Relaxed surfaces of MgHgSSe (P3m1)

Miller indices refer to the conventional cell with roughly a = 4.2 Å, c = 6.8 Å. A slab's termination, or an adsorbate's site, needn't be the most stable one. Unless it was free, the lattice is the bulk crystal's, which may come from another functional.

A (10-10) slab (4 Hg, 4 Mg, 4 S and 4 Se atoms), relaxed in r2SCAN+rVV10 with the first 8 atoms held:
16
Lattice="4.1938 0 0 0 6.7665 0 0 0 26.4265" pbc="T T F"
Mg 2.097 0.011 10.792
S 2.097 4.333 10.792
Se 0 0.821 12.003
Hg 0 3.475 12.003
Mg 0 0.011 14.424
S 0 4.333 14.424
Se 2.097 0.821 15.635
Hg 2.097 3.475 15.635
S 0 4.167 6.997
Mg 0 6.425 7.651
Hg 2.097 3.646 8.286
Se 2.097 0.842 8.358
Mg 2.097 0.039 18.126
S 2.097 4.333 18.06
Hg 0 3.019 18.642
Se 0 0.65 19.444

A (11-20) slab (7 Hg, 7 Mg, 7 S and 7 Se atoms), relaxed in r2SCAN+rVV10:
28
Lattice="6.7665 0 0 0 7.2639 0 0 0 26.9014" pbc="T T F"
S 4.33 0.117 7.031
Se 0.781 4.643 6.98
Hg 3.143 5.314 7.622
Mg 6.575 6.861 7.595
Se 0.903 1.159 9.25
Hg 3.619 1.268 9.172
Mg 0.061 3.581 9.185
S 4.373 3.703 9.247
S 4.386 0.032 11.33
Se 0.861 4.823 11.313
Hg 3.524 4.868 11.387
Mg 0.071 7.263 11.377
Se 0.893 1.224 13.451
Hg 3.556 1.206 13.451
Mg 0.075 3.648 13.451
S 4.393 3.646 13.451
Hg 3.524 4.868 15.514
Mg 0.071 7.263 15.524
S 4.386 0.032 15.571
Se 0.861 4.823 15.588
Se 0.903 1.159 17.652
Hg 3.619 1.268 17.73
Mg 0.061 3.581 17.716
S 4.373 3.703 17.654
Hg 3.143 5.314 19.279
Mg 6.575 6.861 19.307
S 4.33 0.117 19.871
Se 0.781 4.643 19.921

A (01-13) slab (14 Hg, 14 Mg, 14 S and 14 Se atoms), relaxed in r2SCAN+rVV10 with the first 22 atoms held:
56
Lattice="8.3876 0 0 -2.0969 12.8259 0 0 0 27.7326" pbc="T T F"
Se 0 4.547 11.331
Se 4.194 4.547 11.331
Mg 2.097 3.091 11.381
Mg 6.291 3.091 11.381
S 2.097 11.542 11.541
S 6.291 11.542 11.541
Hg 0 12.118 12.908
Hg 4.194 12.118 12.908
Se 2.097 7.633 13.247
Se 6.291 7.633 13.247
Mg 0 6.176 13.297
Mg 4.194 6.176 13.297
S 2.097 1.802 13.457
S 6.291 1.802 13.457
Hg 0 2.378 14.824
Hg 4.194 2.378 14.824
Mg 2.097 9.262 15.213
Mg 6.291 9.262 15.213
Se 0 10.718 15.163
Se 4.194 10.718 15.163
S 0 4.887 15.373
S 4.194 4.887 15.373
S 6.297 5.945 7.39
Se 2.13 11.195 7.406
Se 6.282 11.244 7.404
S 2.127 5.543 7.625
Mg 4.226 9.972 7.949
Mg -0.004 10.085 8.031
Hg 2.117 3.303 8.198
Hg -0.188 5.734 8.823
Hg 4.458 5.706 8.888
Se 6.288 1.632 9.334
Mg 2.313 12.807 9.349
Mg 8.182 0.002 9.362
Se 2.107 1.247 9.551
S 4.186 8.348 9.727
S 0.021 8.368 9.72
Hg 2.105 9.043 10.895
Hg 6.297 9.023 10.868
Hg 6.299 5.219 16.782
Hg 2.089 5.293 16.779
Mg -0.064 12.399 17.097
Mg 4.256 12.403 17.093
Se 4.191 0.976 17.175
Se 0.002 1.079 17.163
S 6.291 7.89 17.282
S 2.098 7.964 17.343
Hg -0.041 8.998 18.094
Hg 4.237 9.004 18.093
Mg 4.187 3.161 18.449
Mg 0.005 3.191 18.525
Se 2.115 4.318 19.216
Se 6.271 4.289 19.229
S -0.231 11.184 19.312
S 4.425 11.189 19.311
Hg 2.097 11.286 19.458

A (01-12) slab (12 Hg, 12 Mg, 12 S and 12 Se atoms), relaxed in r2SCAN+rVV10 with the first 20 atoms held:
48
Lattice="8.3876 0 0 0 9.9272 0 0 0 29.1734" pbc="T T F"
Se 0 4.103 11.578
Se 4.194 4.103 11.578
Hg 2.097 8.57 12.111
Hg 6.291 8.57 12.111
S 2.097 0.999 13.134
S 6.291 0.999 13.134
Mg 0 5.322 13.821
Mg 4.194 5.322 13.821
Se 2.097 6.761 14.053
Se 6.291 6.761 14.053
Hg 0 1.3 14.587
Hg 4.194 1.3 14.587
S 0 3.657 15.609
S 4.194 3.657 15.609
Mg 2.097 7.98 16.297
Mg 6.291 7.98 16.297
Se 0 9.418 16.529
Se 4.194 9.418 16.529
Hg 2.097 3.958 17.062
Hg 6.291 3.958 17.062
S 6.291 6.357 8.013
S 2.097 5.872 8.181
Hg 2.097 3.58 8.31
Se 6.291 1.701 8.915
Se 2.097 1.235 9.104
Mg 4.43 0.142 9.347
Mg 8.151 0.142 9.347
Hg 4.472 5.743 9.457
Hg 8.11 5.743 9.457
S 0.014 8.201 10.737
S 4.18 8.201 10.737
Mg 6.291 2.656 11.323
Mg 2.097 2.666 11.431
S 6.291 6.325 18.063
S 2.097 6.289 18.24
Mg 4.236 0.759 18.761
Mg 8.346 0.759 18.761
Se 2.097 2.16 19.032
Se 6.291 2.223 19.028
Hg 4.411 6.751 19.769
Hg 8.17 6.751 19.769
Mg 2.097 4.43 20.267
S 4.424 9.144 20.657
S 8.157 9.144 20.657
Mg 6.291 4.034 20.795
Hg 2.097 9.112 20.793
Se 0.05 4.963 21.634
Se 4.144 4.963 21.634
